Relaxed structures: Pnnm Pd2B(101) on Fm-3m ZrB12(110)

4 cells of Pd2B(101) on 3 of ZrB12(110), with [010] along [1-10]; the film is strained by +1.8% and −2.0% in the plane and +0.1% along its normal. The learned potential PET-MAD placed the film on the substrate, for up to three pairs of terminations. DFT then relaxed up to 6 Å on each side of the interface, with the rest of the substrate held and the rest of the film rigid, and the same atoms of each slab alone.

The interface (184 B, 80 Pd and 12 Zr atoms), relaxed in r2SCAN+rVV10:
276
Lattice="5.2242 0 0 0 22.1645 0 0 0 35.84" pbc="T T F"
B 2.189 -0.001 6.982
B 4.643 2.159 7.009
B 0.955 2.855 6.952
B 0.957 4.536 6.954
B 4.641 5.229 7.012
B 2.189 7.387 6.982
B 4.643 9.548 7.009
B 0.955 10.243 6.952
B 0.957 11.924 6.954
B 4.641 12.617 7.012
B 2.189 14.775 6.982
B 4.643 16.936 7.009
B 0.955 17.632 6.952
B 0.957 19.312 6.954
B 4.641 20.005 7.012
B 3.568 0.967 7.397
B 3.567 6.423 7.393
B 3.568 8.355 7.397
B 3.567 13.812 7.393
B 3.568 15.743 7.397
B 3.567 21.2 7.393
B 1.785 1.476 7.636
B 1.788 5.909 7.642
B 1.785 8.864 7.636
B 1.788 13.297 7.642
B 1.785 16.252 7.636
B 1.788 20.685 7.642
B 4.874 3.694 7.7
B 4.874 11.082 7.7
B 4.874 18.471 7.7
B 0.974 -0.001 8.339
B 0.974 7.387 8.339
B 0.974 14.775 8.339
B 4.495 -0.001 8.519
B 4.495 7.387 8.519
B 4.495 14.776 8.519
Zr 2.638 3.698 8.755
Zr 2.638 11.086 8.755
Zr 2.638 18.474 8.755
B 3.518 1.243 9.349
B 3.516 6.145 9.348
B 3.518 8.631 9.349
B 3.516 13.533 9.348
B 3.518 16.019 9.349
B 3.516 20.921 9.348
B 1.757 1.289 9.4
B 5.12 3.696 9.413
B 1.758 6.097 9.401
B 1.757 8.678 9.4
B 5.12 11.084 9.413
B 1.758 13.486 9.401
B 1.757 16.066 9.4
B 5.12 18.472 9.413
B 1.758 20.874 9.401
B 0.881 2.46 10.242
B 0.88 4.931 10.245
B 0.881 9.848 10.242
B 0.88 12.319 10.245
B 0.881 17.236 10.242
B 0.88 19.707 10.245
B 2.598 -0.001 10.254
B 4.336 2.402 10.265
B 4.333 4.986 10.264
B 2.598 7.388 10.254
B 4.336 9.79 10.265
B 4.333 12.374 10.264
B 2.598 14.776 10.254
B 4.336 17.178 10.265
B 4.333 19.762 10.264
Zr 0 0 11.137
B 1.772 3.694 11.137
B 3.452 3.694 11.137
Zr 0 7.388 11.137
B 1.772 11.082 11.137
B 3.452 11.082 11.137
Zr 0 14.776 11.137
B 1.772 18.47 11.137
B 3.452 18.47 11.137
B 2.627 0.002 11.924
B 2.617 7.377 11.936
B 2.607 14.783 11.941
B 0.886 2.465 12.027
B 4.336 2.477 12.044
B 0.891 4.926 12.037
B 4.34 4.912 12.05
B 0.866 9.851 12.05
B 0.858 12.304 12.046
B 0.858 17.25 12.044
B 0.862 19.685 12.043
B 4.309 9.839 12.061
B 4.304 12.322 12.061
B 4.307 17.24 12.063
B 4.308 19.711 12.053
B 1.743 1.271 12.803
B 3.492 1.278 12.812
B 3.495 6.115 12.82
B 1.711 8.625 12.83
B 1.702 13.529 12.814
B 1.711 16.051 12.837
B 1.717 20.91 12.789
B 1.732 6.116 12.851
B 3.469 8.637 12.865
B 3.46 13.512 12.876
B 3.463 16.052 12.873
B 3.459 20.89 12.872
B 0.03 3.686 12.988
B 5.188 11.08 13.011
B 5.182 18.478 13.016
B 0.843 0.001 13.592
B 4.392 0.024 13.602
Zr 2.552 11.041 13.647
Zr 2.522 18.469 13.608
Zr 2.655 3.673 13.678
B 0.838 7.375 13.688
B 4.384 7.357 13.668
B 0.838 14.794 13.683
B 4.382 14.787 13.662
B 1.716 1.161 14.571
B 3.498 1.192 14.596
B 3.487 6.12 14.584
B 1.757 8.588 14.631
B 1.735 13.553 14.572
B 1.741 16.03 14.634
B 1.776 21.001 14.558
B 3.548 21.065 14.646
B 0.077 3.658 14.712
B 1.717 6.168 14.655
B 3.528 8.543 14.65
B 3.5 13.641 14.675
B 3.508 15.945 14.671
B 5.135 11.092 14.768
B 5.109 18.506 14.773
B 2.608 0.032 15.55
B 0.793 2.24 15.493
B 4.316 2.365 15.501
B 4.351 4.995 15.517
B 0.873 12.471 15.527
B 0.893 17.197 15.531
B 0.933 19.893 15.49
B 4.468 19.937 15.542
B 0.838 5.002 15.555
B 2.647 7.331 15.556
B 4.436 9.66 15.557
B 0.942 9.757 15.556
B 4.393 12.493 15.578
B 2.531 14.781 15.563
B 4.409 17.099 15.595
B 3.54 11.061 15.911
B 3.59 18.604 15.891
Zr 0.053 0.025 16.023
B 1.692 3.584 15.991
Zr 0.003 7.332 16.066
Zr 5.209 14.805 16.07
B 1.901 18.521 16.122
B 3.405 3.622 16.231
B 1.839 11.152 16.152
B 0.914 2.279 17.264
B 3.993 4.922 17.267
B 3.955 9.965 17.264
B 1.264 12.618 17.265
Pd 2.747 0.871 17.518
Pd 1.955 20.355 17.531
Pd 2.817 6.741 17.621
Pd 1.901 9.366 17.617
Pd 3.334 17.369 17.624
Pd 2.319 14.587 17.664
Pd 3.347 11.998 17.781
B 1.354 18.357 17.817
Pd 1.855 4.086 17.983
B 3.797 21.414 18.177
B 1.073 7.606 18.349
B 4.05 15.575 18.293
Pd 4.439 3.043 18.38
Pd 4.692 19.607 18.639
Pd 4.563 8.631 18.736
Pd 0.573 16.697 18.741
Pd 0.211 0.416 18.782
Pd 0.041 5.878 18.8
Pd 0.512 11.257 18.779
Pd 5.077 13.915 18.869
Pd 2.122 18.704 19.908
Pd 2.105 2.15 20.002
Pd 3.051 10.466 20.084
Pd 2.211 13.177 20.083
Pd 3.117 15.932 20.127
Pd 3.06 21.496 20.099
Pd 3.133 4.944 20.211
Pd 2.018 7.644 20.169
B 3.901 3.042 20.552
B 1.247 5.751 20.624
B 3.9 19.658 20.641
B 1.27 0.356 20.657
B 3.833 8.665 20.719
B 1.29 11.41 20.689
B 3.954 14.11 20.71
B 1.31 16.954 20.688
Pd 0.456 3.993 21.323
Pd 0.459 20.673 21.309
Pd 4.697 1.295 21.368
Pd 4.739 6.877 21.401
Pd 0.428 9.601 21.366
Pd 4.72 12.318 21.384
Pd 0.483 15.126 21.369
Pd 4.716 17.898 21.356
Pd 2.077 0.412 22.628
Pd 3.047 3.182 22.628
Pd 2.077 5.953 22.628
Pd 3.047 8.723 22.628
Pd 2.077 11.494 22.628
Pd 3.047 14.264 22.628
Pd 2.077 17.035 22.628
Pd 3.047 19.805 22.628
B 3.869 1.371 23.298
B 1.256 4.139 23.3
B 3.869 6.912 23.298
B 1.256 9.68 23.3
B 3.869 12.453 23.298
B 1.256 15.221 23.3
B 3.869 17.994 23.298
B 1.256 20.762 23.3
Pd 0.435 2.329 23.971
Pd 4.688 5.1 23.968
Pd 0.435 7.87 23.971
Pd 4.688 10.641 23.968
Pd 0.435 13.412 23.971
Pd 4.688 16.182 23.968
Pd 0.435 18.953 23.971
Pd 4.688 21.723 23.968
Pd 3.048 1.445 25.234
Pd 2.082 4.214 25.234
Pd 3.048 6.987 25.234
Pd 2.082 9.755 25.234
Pd 3.048 12.528 25.234
Pd 2.082 15.296 25.234
Pd 3.048 18.069 25.234
Pd 2.082 20.837 25.234
B 1.25 2.422 25.92
B 3.877 5.195 25.92
B 1.25 7.963 25.92
B 3.877 10.736 25.92
B 1.25 13.504 25.92
B 3.877 16.277 25.92
B 1.25 19.046 25.92
B 3.877 21.819 25.92
Pd 0.484 0.582 26.524
Pd 4.646 3.354 26.524
Pd 0.484 6.123 26.524
Pd 4.646 8.895 26.524
Pd 0.484 11.664 26.524
Pd 4.646 14.436 26.524
Pd 0.484 17.205 26.524
Pd 4.646 19.977 26.524
Pd 2.122 2.453 27.866
Pd 3.003 5.223 27.864
Pd 2.122 7.994 27.866
Pd 3.003 10.764 27.864
Pd 2.122 13.535 27.866
Pd 3.003 16.305 27.864
Pd 2.122 19.076 27.866
Pd 3.003 21.846 27.864
B 1.253 0.713 28.559
B 3.872 3.484 28.557
B 1.253 6.254 28.559
B 3.872 9.025 28.557
B 1.253 11.795 28.559
B 3.872 14.566 28.557
B 1.253 17.336 28.559
B 3.872 20.108 28.557
Pd 4.633 1.614 28.919
Pd 0.49 4.386 28.921
Pd 4.633 7.155 28.919
Pd 0.49 9.928 28.921
Pd 4.633 12.696 28.919
Pd 0.49 15.469 28.921
Pd 4.633 18.237 28.919
Pd 0.49 21.01 28.921

The strained slab of Pnnm Pd2B(101) alone (40 B and 80 Pd atoms), relaxed in r2SCAN+rVV10:
120
Lattice="5.2242 0 0 0 22.1645 0 0 0 25.6" pbc="T T F"
Pd 3.094 1.116 7.179
Pd 2.024 3.886 7.177
Pd 3.094 6.657 7.179
Pd 2.024 9.427 7.177
Pd 3.094 12.199 7.181
Pd 2.025 14.968 7.177
Pd 3.094 17.74 7.18
Pd 2.024 20.509 7.177
B 1.262 2.01 7.535
B 3.853 4.782 7.536
B 1.262 7.551 7.535
B 3.853 10.323 7.536
B 1.262 13.092 7.535
B 3.854 15.865 7.537
B 1.262 18.634 7.535
B 3.853 21.405 7.536
Pd 0.396 0.261 8.221
Pd 4.722 3.032 8.221
Pd 0.396 5.802 8.221
Pd 4.722 8.573 8.221
Pd 0.396 11.342 8.221
Pd 4.722 14.115 8.221
Pd 0.396 16.884 8.221
Pd 4.722 19.656 8.221
Pd 2.029 2.154 9.558
Pd 3.085 4.925 9.558
Pd 2.029 7.695 9.558
Pd 3.085 10.466 9.558
Pd 2.027 13.237 9.558
Pd 3.085 16.007 9.558
Pd 2.029 18.778 9.558
Pd 3.085 21.548 9.558
B 1.251 0.311 10.181
B 3.862 3.082 10.18
B 1.251 5.852 10.181
B 3.862 8.623 10.18
B 1.251 11.394 10.181
B 3.861 14.164 10.18
B 1.251 16.934 10.181
B 3.862 19.705 10.18
Pd 4.698 1.302 10.865
Pd 0.415 4.072 10.866
Pd 4.698 6.843 10.865
Pd 0.415 9.613 10.866
Pd 4.697 12.384 10.865
Pd 0.414 15.154 10.866
Pd 4.698 17.925 10.865
Pd 0.415 20.695 10.866
Pd 2.07 0.419 12.13
Pd 3.041 3.189 12.13
Pd 2.07 5.96 12.13
Pd 3.041 8.73 12.13
Pd 2.07 11.501 12.13
Pd 3.041 14.271 12.13
Pd 2.07 17.042 12.13
Pd 3.041 19.812 12.13
B 3.863 1.378 12.8
B 1.25 4.146 12.802
B 3.863 6.919 12.8
B 1.25 9.687 12.802
B 3.863 12.46 12.8
B 1.25 15.228 12.802
B 3.863 18.001 12.8
B 1.25 20.769 12.802
Pd 0.429 2.336 13.473
Pd 4.682 5.107 13.47
Pd 0.429 7.878 13.473
Pd 4.682 10.648 13.47
Pd 0.429 13.419 13.473
Pd 4.682 16.189 13.47
Pd 0.429 18.96 13.473
Pd 4.682 21.73 13.47
Pd 3.042 1.452 14.736
Pd 2.076 4.221 14.736
Pd 3.042 6.994 14.736
Pd 2.076 9.762 14.736
Pd 3.042 12.535 14.736
Pd 2.076 15.303 14.736
Pd 3.042 18.076 14.736
Pd 2.076 20.845 14.736
B 1.244 2.429 15.421
B 3.871 5.202 15.422
B 1.244 7.97 15.421
B 3.871 10.743 15.422
B 1.244 13.511 15.421
B 3.871 16.284 15.422
B 1.244 19.052 15.421
B 3.871 21.826 15.422
Pd 0.478 0.589 16.026
Pd 4.64 3.361 16.026
Pd 0.478 6.13 16.026
Pd 4.64 8.902 16.026
Pd 0.478 11.671 16.026
Pd 4.64 14.443 16.026
Pd 0.478 17.212 16.026
Pd 4.64 19.985 16.026
Pd 2.115 2.46 17.368
Pd 2.997 5.23 17.366
Pd 2.115 8.001 17.368
Pd 2.997 10.771 17.366
Pd 2.115 13.542 17.368
Pd 2.997 16.312 17.366
Pd 2.115 19.083 17.368
Pd 2.997 21.853 17.366
B 1.246 0.72 18.06
B 3.866 3.491 18.058
B 1.246 6.261 18.06
B 3.866 9.032 18.058
B 1.246 11.802 18.06
B 3.866 14.573 18.058
B 1.246 17.343 18.06
B 3.866 20.115 18.058
Pd 4.627 1.621 18.421
Pd 0.484 4.393 18.423
Pd 4.627 7.162 18.421
Pd 0.484 9.934 18.423
Pd 4.627 12.703 18.421
Pd 0.484 15.476 18.423
Pd 4.627 18.244 18.421
Pd 0.484 21.017 18.423

The interface (184 B, 80 Pd and 12 Zr atoms), relaxed in r2SCAN+rVV10:
276
Lattice="5.2242 0 0 0 22.1645 0 0 0 35.84" pbc="T T F"
B 4.108 2.263 6.667
B 4.105 5.123 6.664
B 4.108 9.652 6.667
B 4.105 12.511 6.664
B 4.108 17.04 6.667
B 4.105 19.9 6.664
B 4.779 3.695 6.918
B 4.779 11.083 6.918
B 4.779 18.471 6.918
B 3.304 0.968 7.22
B 3.303 6.417 7.224
B 3.304 8.357 7.22
B 3.303 13.805 7.224
B 3.304 15.745 7.22
B 3.303 21.193 7.224
B 4.574 0 8.004
B 4.574 7.388 8.004
B 4.574 14.776 8.004
B 1.071 0.001 8.117
B 1.071 7.389 8.117
B 1.071 14.778 8.117
Zr 2.741 3.701 8.292
Zr 2.741 11.089 8.292
Zr 2.741 18.477 8.292
B 1.951 1.344 8.608
B 5.186 3.696 8.644
B 1.951 6.047 8.609
B 1.951 8.732 8.608
B 5.186 11.084 8.644
B 1.951 13.435 8.609
B 1.951 16.12 8.608
B 5.186 18.472 8.644
B 1.951 20.823 8.609
B 3.615 1.196 8.935
B 3.614 6.195 8.94
B 3.615 8.585 8.935
B 3.614 13.583 8.94
B 3.615 15.973 8.935
B 3.614 20.971 8.94
B 1.004 2.566 9.526
B 1.003 4.825 9.529
B 1.004 9.955 9.526
B 1.003 12.213 9.529
B 1.004 17.343 9.526
B 1.003 19.601 9.529
B 2.47 0.001 9.688
B 4.449 2.428 9.709
B 4.449 4.963 9.71
B 2.47 7.389 9.688
B 4.449 9.816 9.709
B 4.449 12.351 9.71
B 2.47 14.778 9.688
B 4.449 17.205 9.709
B 4.449 19.739 9.71
B 1.839 3.695 10.604
B 3.527 3.695 10.595
B 1.839 11.083 10.604
B 3.527 11.083 10.595
B 1.839 18.471 10.604
B 3.527 18.471 10.595
Zr 5.118 0.005 10.734
Zr 5.118 7.393 10.734
Zr 5.118 14.781 10.734
B 2.561 0 11.378
B 0.891 2.42 11.373
B 0.89 4.969 11.373
B 2.561 7.388 11.378
B 0.891 9.808 11.373
B 0.89 12.357 11.373
B 2.561 14.777 11.378
B 0.891 17.196 11.373
B 0.89 19.745 11.373
B 4.368 2.434 11.462
B 4.367 4.954 11.463
B 4.368 9.822 11.462
B 4.367 12.342 11.463
B 4.368 17.21 11.462
B 4.367 19.73 11.463
B 3.475 6.173 12.244
B 1.675 8.611 12.247
B 3.476 13.567 12.163
B 3.457 16.035 12.237
B 3.482 20.933 12.194
B 1.686 1.219 12.272
B 3.475 1.23 12.283
B 0.062 3.703 12.349
B 3.457 8.664 12.305
B 0.063 11.085 12.318
B 1.719 13.518 12.318
B 1.702 16.035 12.314
B 1.71 6.104 12.353
B 0.112 18.467 12.367
B 1.745 20.864 12.37
Zr 2.697 18.391 12.941
Zr 2.641 11.063 12.971
Zr 2.683 3.593 13.072
B 0.762 14.802 13.136
B 4.298 14.809 13.127
B 0.771 7.382 13.184
B 4.314 7.419 13.198
B 0.769 22.147 13.164
B 4.304 22.11 13.239
B 3.342 13.5 13.845
B 3.28 20.696 13.869
B 3.327 6.16 14.006
B 1.681 8.653 14.002
B 0.11 11.113 14.007
B 3.4 16.089 14.024
B 1.728 1.122 14.084
B 3.489 1.257 14.073
B 0.087 3.727 14.064
B 3.45 8.69 14.138
B 1.615 13.664 14.14
B 0.283 18.459 14.125
B 1.567 6.194 14.195
B 1.644 15.889 14.213
B 1.575 21.031 14.2
B 4.212 12.332 14.586
B 4.168 19.486 14.745
B 4.168 4.962 14.777
B 0.803 9.779 14.829
B 4.236 17.372 14.822
B 0.875 2.348 14.859
B 4.314 2.462 14.9
B 2.805 22.055 14.943
B 2.519 7.458 14.99
B 4.326 9.919 15.02
B 0.649 12.496 14.982
B 2.717 14.688 15.036
B 0.618 19.908 15.139
B 0.614 5.06 15.188
B 0.71 17.074 15.168
B 1.613 11.158 15.489
B 3.289 11.258 15.545
Zr 5.118 14.757 15.477
B 1.627 3.695 15.62
Zr 5.156 7.482 15.609
B 1.641 18.497 15.56
Zr 0.037 0.259 15.718
B 3.317 3.762 15.688
B 3.34 18.435 15.913
B 4.228 12.555 16.294
B 4.355 5.101 16.443
B 4.335 19.939 16.415
B 0.709 10.069 16.525
B 4.517 16.964 16.522
B 3.142 21.574 16.523
B 0.768 2.457 16.619
B 2.257 7.471 16.618
B 4.256 2.654 16.704
B 0.603 11.883 16.734
B 3.343 14.072 16.7
B 4.361 10.748 16.797
B 0.472 4.135 16.939
B 0.912 17.586 16.876
B 0.733 19.412 16.851
B 3.876 15.583 17.372
Pd 2.445 3.614 17.826
B 4.239 21.231 17.786
B 1.423 1.575 17.944
Pd 2.059 9.222 17.918
Pd 2.769 11.97 17.877
Pd 1.787 14.844 17.939
Pd 3.391 1.013 17.982
Pd 3.509 6.442 17.96
B 1.392 7.234 18.026
Pd 3.012 17.477 18.038
B 4.375 4.574 18.124
B 0.932 12.982 18.127
Pd 2.188 20.457 18.073
B 1.23 18.572 18.305
B 3.934 10.145 18.373
Pd 4.529 14.096 18.925
Pd 0.538 0.101 19.035
Pd 4.741 19.608 19.05
Pd 0.725 5.586 19.074
Pd 4.867 8.442 19.102
Pd 0.318 16.808 19.055
Pd 5.015 2.877 19.18
Pd 0.382 11.235 19.209
Pd 2.194 2.046 20.312
Pd 3.218 4.802 20.327
Pd 2.231 7.578 20.275
Pd 2.036 13.2 20.309
Pd 3.133 10.365 20.354
Pd 3.062 15.97 20.388
Pd 2.044 18.696 20.377
Pd 3.166 21.503 20.431
B 3.86 14.116 20.933
B 1.368 0.255 21.004
B 3.964 3.002 20.992
B 1.444 5.796 21.007
B 3.966 8.549 21.012
B 1.351 11.369 21.03
B 1.255 16.846 20.955
B 3.881 19.635 20.96
Pd 4.792 1.209 21.671
Pd 0.553 3.981 21.667
Pd 4.81 6.738 21.666
Pd 0.54 9.512 21.658
Pd 4.73 12.326 21.658
Pd 0.44 15.068 21.653
Pd 4.716 17.837 21.657
Pd 0.486 20.611 21.675
Pd 2.148 0.342 22.93
Pd 3.118 3.112 22.929
Pd 2.148 5.883 22.93
Pd 3.118 8.653 22.929
Pd 2.148 11.424 22.93
Pd 3.118 14.194 22.929
Pd 2.148 16.965 22.93
Pd 3.118 19.735 22.929
B 3.94 1.301 23.6
B 1.327 4.069 23.601
B 3.94 6.842 23.6
B 1.327 9.61 23.601
B 3.94 12.383 23.6
B 1.327 15.151 23.601
B 3.94 17.924 23.6
B 1.327 20.692 23.601
Pd 0.507 2.26 24.273
Pd 4.759 5.03 24.27
Pd 0.507 7.801 24.273
Pd 4.759 10.571 24.27
Pd 0.507 13.342 24.273
Pd 4.759 16.112 24.27
Pd 0.507 18.883 24.273
Pd 4.759 21.653 24.27
Pd 3.119 1.376 25.535
Pd 2.154 4.144 25.535
Pd 3.119 6.917 25.535
Pd 2.154 9.686 25.535
Pd 3.119 12.458 25.535
Pd 2.154 15.227 25.535
Pd 3.119 17.999 25.535
Pd 2.154 20.768 25.535
B 1.321 2.352 26.221
B 3.949 5.125 26.221
B 1.321 7.893 26.221
B 3.949 10.666 26.221
B 1.321 13.435 26.221
B 3.949 16.208 26.221
B 1.321 18.976 26.221
B 3.949 21.749 26.221
Pd 0.555 0.512 26.826
Pd 4.717 3.284 26.825
Pd 0.555 6.053 26.826
Pd 4.717 8.825 26.825
Pd 0.555 11.594 26.826
Pd 4.717 14.367 26.825
Pd 0.555 17.135 26.826
Pd 4.717 19.908 26.825
Pd 2.193 2.383 28.167
Pd 3.074 5.153 28.166
Pd 2.193 7.924 28.167
Pd 3.074 10.694 28.166
Pd 2.193 13.465 28.167
Pd 3.074 16.235 28.166
Pd 2.193 19.007 28.167
Pd 3.074 21.776 28.166
B 1.324 0.643 28.86
B 3.943 3.414 28.858
B 1.324 6.184 28.86
B 3.943 8.956 28.858
B 1.324 11.725 28.86
B 3.943 14.497 28.858
B 1.324 17.266 28.86
B 3.943 20.038 28.858
Pd 4.704 1.544 29.221
Pd 0.562 4.317 29.223
Pd 4.704 7.085 29.221
Pd 0.562 9.858 29.223
Pd 4.704 12.626 29.221
Pd 0.562 15.399 29.223
Pd 4.704 18.168 29.221
Pd 0.562 20.94 29.223

The interface (184 B, 80 Pd and 12 Zr atoms), relaxed in r2SCAN+rVV10:
276
Lattice="5.2242 0 0 0 22.1645 0 0 0 35.84" pbc="T T F"
B 3.226 3.687 6.936
B 3.226 11.075 6.936
B 3.226 18.463 6.936
B 1.582 3.691 7.028
Zr 5.011 7.382 7
B 1.582 11.079 7.028
Zr 5.011 14.77 7
B 1.582 18.467 7.028
Zr 5.011 22.159 7
B 0.701 2.266 7.364
B 4.271 2.465 7.433
B 0.702 5.113 7.369
B 0.701 9.654 7.364
B 4.271 9.853 7.433
B 0.702 12.501 7.369
B 0.701 17.042 7.364
B 4.271 17.241 7.433
B 0.702 19.889 7.369
B 2.766 0 7.526
B 4.27 4.912 7.451
B 2.766 7.388 7.526
B 4.27 12.301 7.451
B 2.766 14.776 7.526
B 4.27 19.689 7.451
B 1.604 1.055 8.232
B 1.606 6.328 8.236
B 1.604 8.443 8.232
B 1.606 13.716 8.236
B 1.604 15.831 8.232
B 1.606 21.104 8.236
B 0.226 3.69 8.296
B 0.226 11.078 8.296
B 0.226 18.466 8.296
B 3.384 1.338 8.399
B 3.388 6.052 8.403
B 3.384 8.726 8.399
B 3.388 13.44 8.403
B 3.384 16.114 8.399
B 3.388 20.828 8.403
B 0.75 0.001 9.322
B 4.272 0.001 9.279
B 0.75 7.389 9.322
B 4.272 7.389 9.279
B 0.75 14.777 9.322
B 4.272 14.777 9.279
Zr 2.671 3.704 9.479
Zr 2.671 11.092 9.479
Zr 2.671 18.481 9.479
B 0.058 3.694 10.022
B 0.058 11.082 10.022
B 0.058 18.47 10.022
B 1.711 1.268 10.082
B 1.713 6.122 10.083
B 1.711 8.656 10.082
B 1.713 13.51 10.083
B 1.711 16.044 10.082
B 1.713 20.898 10.083
B 3.463 1.288 10.155
B 3.464 6.105 10.16
B 3.463 8.676 10.155
B 3.464 13.493 10.16
B 3.463 16.065 10.155
B 3.464 20.881 10.16
B 2.585 0.002 11.004
B 0.889 2.446 10.955
B 4.346 2.469 10.957
B 0.89 4.944 10.956
B 4.348 4.921 10.958
B 2.585 7.39 11.004
B 0.889 9.834 10.955
B 4.346 9.857 10.957
B 0.89 12.332 10.956
B 4.348 12.309 10.958
B 2.585 14.778 11.004
B 0.889 17.222 10.955
B 4.346 17.245 10.957
B 0.89 19.72 10.956
B 4.348 19.698 10.958
Zr 5.137 0.014 11.733
Zr 5.147 14.775 11.724
Zr 5.139 7.383 11.776
B 1.775 3.71 11.88
B 3.461 3.704 11.891
B 1.781 11.074 11.868
B 3.472 11.082 11.881
B 1.798 18.464 11.861
B 3.487 18.463 11.877
B 2.546 -0.002 12.689
B 4.373 2.445 12.737
B 2.579 7.382 12.715
B 0.902 9.781 12.744
B 4.36 9.812 12.745
B 4.393 12.359 12.72
B 2.551 14.778 12.686
B 4.41 19.717 12.737
B 0.917 2.446 12.759
B 0.886 4.989 12.762
B 4.344 4.955 12.782
B 0.935 12.345 12.757
B 0.936 17.21 12.781
B 4.398 17.211 12.761
B 0.951 19.726 12.774
B 3.487 1.242 13.507
B 3.52 13.589 13.489
B 3.519 15.964 13.524
B 3.52 20.954 13.456
B 3.464 6.155 13.614
B 3.483 8.605 13.562
B 0.064 11.078 13.606
B 1.73 1.266 13.657
B 0.068 3.692 13.669
B 1.671 6.182 13.677
B 1.698 8.61 13.694
B 1.772 13.497 13.699
B 1.754 16.021 13.702
B 0.107 18.483 13.712
B 1.796 20.867 13.74
Zr 2.632 11.063 14.22
Zr 2.701 18.445 14.218
Zr 2.647 3.693 14.314
B 0.727 0.018 14.435
B 0.744 14.748 14.529
B 0.691 7.392 14.62
B 4.257 22.146 14.58
B 4.221 7.411 14.736
B 4.28 14.767 14.684
B 3.278 20.72 15.118
B 3.389 1.404 15.218
B 3.356 13.344 15.167
B 3.366 16.207 15.228
B 3.316 8.853 15.285
B 0.224 11.076 15.286
B 0.223 3.66 15.386
B 3.357 5.962 15.368
B 1.637 0.99 15.518
B 1.61 15.814 15.538
B 0.263 18.559 15.486
B 1.563 21.206 15.544
B 1.588 6.239 15.559
B 1.554 8.551 15.558
B 1.667 13.748 15.562
B 4.197 12.065 15.967
B 4.241 17.503 16.008
B 2.992 22.141 16.04
B 4.152 10.218 16.118
B 3.007 14.768 16.092
B 4.135 19.515 16.106
B 4.223 2.647 16.153
B 4.203 4.603 16.203
B 2.832 7.413 16.193
B 0.704 12.338 16.332
B 0.795 2.281 16.402
B 0.725 5.015 16.439
B 0.632 9.78 16.365
B 0.736 17.051 16.355
B 0.617 20.044 16.456
B 1.38 18.451 17.099
B 1.705 13.02 17.493
B 4.65 20.824 17.516
Pd 2.758 3.503 17.559
Pd 2.763 9.271 17.727
Pd 3.872 0.677 17.776
B 1.774 1.607 17.757
Pd 4.013 6.492 17.779
B 4.774 10.018 17.82
Pd 2.713 20.064 17.753
B 4.736 4.545 17.929
Pd 3.656 11.988 17.97
Pd 3.544 17.479 17.98
B 2.143 7.306 18.096
Pd 2.748 14.711 18.148
B 4.581 15.704 18.241
Pd 1.079 11.263 18.655
Pd 0.984 16.834 18.701
Pd 0.263 2.743 18.766
Pd 1.226 5.565 18.772
Pd 0.203 13.932 18.825
Pd 1.152 22.134 18.836
Pd 0.383 8.396 18.856
Pd 0.278 19.494 18.862
Pd 3.849 4.683 20.029
Pd 2.793 1.956 20.051
Pd 2.87 7.451 20.111
Pd 3.896 10.219 20.118
Pd 3.77 21.33 20.095
Pd 2.747 13.008 20.313
Pd 3.911 15.848 20.307
Pd 2.738 18.628 20.273
B 2.03 11.117 20.641
B 2.017 0.158 20.748
B 4.59 2.875 20.712
B 2.068 5.618 20.735
B 2.014 16.741 20.658
B 4.59 19.515 20.745
B 4.66 8.406 20.759
B 4.605 13.912 20.778
Pd 0.187 1.083 21.393
Pd 1.183 3.839 21.411
Pd 0.258 6.608 21.425
Pd 1.229 9.381 21.418
Pd 0.233 12.131 21.413
Pd 1.186 14.967 21.41
Pd 1.133 20.539 21.45
Pd 0.271 17.762 21.457
Pd 2.831 0.213 22.689
Pd 3.802 2.983 22.688
Pd 2.831 5.754 22.689
Pd 3.802 8.524 22.688
Pd 2.831 11.295 22.689
Pd 3.802 14.065 22.688
Pd 2.831 16.836 22.689
Pd 3.802 19.606 22.688
B 4.624 1.172 23.358
B 2.011 3.94 23.36
B 4.624 6.713 23.358
B 2.011 9.481 23.36
B 4.624 12.254 23.358
B 2.011 15.022 23.36
B 4.624 17.795 23.358
B 2.011 20.563 23.36
Pd 1.19 2.131 24.031
Pd 0.218 4.901 24.028
Pd 1.19 7.672 24.031
Pd 0.218 10.442 24.028
Pd 1.19 13.213 24.031
Pd 0.218 15.983 24.028
Pd 1.19 18.754 24.031
Pd 0.218 21.524 24.028
Pd 3.802 1.246 25.294
Pd 2.837 4.015 25.294
Pd 3.802 6.788 25.294
Pd 2.837 9.556 25.294
Pd 3.802 12.329 25.294
Pd 2.837 15.098 25.294
Pd 3.802 17.87 25.294
Pd 2.837 20.639 25.294
B 2.004 2.223 25.98
B 4.632 4.996 25.98
B 2.004 7.764 25.98
B 4.632 10.537 25.98
B 2.004 13.305 25.98
B 4.632 16.078 25.98
B 2.004 18.846 25.98
B 4.632 21.62 25.98
Pd 1.239 0.383 26.584
Pd 0.176 3.155 26.584
Pd 1.239 5.924 26.584
Pd 0.176 8.696 26.584
Pd 1.239 11.465 26.584
Pd 0.176 14.237 26.584
Pd 1.239 17.006 26.584
Pd 0.176 19.779 26.584
Pd 2.876 2.254 27.926
Pd 3.758 5.024 27.924
Pd 2.876 7.795 27.926
Pd 3.758 10.565 27.924
Pd 2.876 13.336 27.926
Pd 3.758 16.106 27.924
Pd 2.876 18.878 27.926
Pd 3.758 21.647 27.924
B 2.007 0.514 28.619
B 4.626 3.285 28.617
B 2.007 6.055 28.619
B 4.626 8.826 28.617
B 2.007 11.596 28.619
B 4.626 14.367 28.617
B 2.007 17.137 28.619
B 4.626 19.909 28.617
Pd 0.163 1.415 28.979
Pd 1.245 4.188 28.982
Pd 0.163 6.956 28.979
Pd 1.245 9.729 28.982
Pd 0.163 12.497 28.979
Pd 1.245 15.27 28.982
Pd 0.163 18.038 28.979
Pd 1.245 20.811 28.982
